Relaxed structures from a DFT study of gaseous As(NMe2)2; name: bis(dimethylamido)arsenic

They can include metastable forms and fragments. An ion may have rearranged or come apart. Learned potentials proposed many of the starting structures.

The neutral form of As(NMe2)2 (1 As, 4 C, 12 H and 2 N atoms, doublet), relaxed in ωB97X-D3(BJ):
19
pbc="F F F"
As -1.199 0.402 0.694
C 0.683 2.368 1.318
N 0.409 1.246 0.441
C 0.966 1.393 -0.892
H 1.771 2.469 1.483
H 0.315 3.331 0.909
H 0.209 2.207 2.299
H 0.621 2.324 -1.386
H 0.669 0.54 -1.517
H 2.069 1.424 -0.845
C -1.89 -1.965 -0.616
N -0.774 -1.124 -0.231
C 0.438 -1.861 0.077
H -2.147 -2.718 0.157
H -2.783 -1.349 -0.806
H -1.656 -2.511 -1.548
H 1.22 -1.169 0.418
H 0.806 -2.386 -0.823
H 0.273 -2.62 0.868

The cation of As(NMe2)2 (1 As, 4 C, 12 H and 2 N atoms, charge +1, singlet), relaxed in ωB97X-D3(BJ):
19
pbc="F F F"
As -1.131 0.381 0.648
C 0.375 2.587 1.179
N 0.285 1.368 0.361
C 1.352 1.218 -0.629
H 1.283 2.557 1.801
H 0.411 3.473 0.528
H -0.497 2.67 1.846
H 1.515 2.195 -1.107
H 1.066 0.502 -1.406
H 2.294 0.901 -0.155
C -2 -2.041 -0.244
N -0.816 -1.189 -0.057
C 0.454 -1.825 -0.41
H -1.878 -2.98 0.316
H -2.906 -1.528 0.113
H -2.133 -2.271 -1.313
H 1.297 -1.295 0.048
H 0.588 -1.87 -1.502
H 0.443 -2.853 -0.018

The anion of As(NMe2)2 (1 As, 4 C, 12 H and 2 N atoms, charge -1, singlet), relaxed in ωB97X-D3(BJ):
19
pbc="F F F"
As -1.58 0.535 0.896
C 1.006 1.819 0.582
N -0.295 1.618 -0.007
C -0.222 1.585 -1.447
H 1.742 1.024 0.31
H 1.454 2.786 0.257
H 0.918 1.829 1.679
H 0.175 2.543 -1.856
H -1.227 1.421 -1.864
H 0.441 0.777 -1.837
C -0.924 -1.846 -0.628
N -0.88 -1.228 0.674
C 0.305 -1.614 1.4
H -0.938 -2.957 -0.549
H -1.832 -1.525 -1.16
H -0.048 -1.587 -1.27
H 0.313 -1.121 2.383
H 1.252 -1.341 0.877
H 0.34 -2.716 1.56
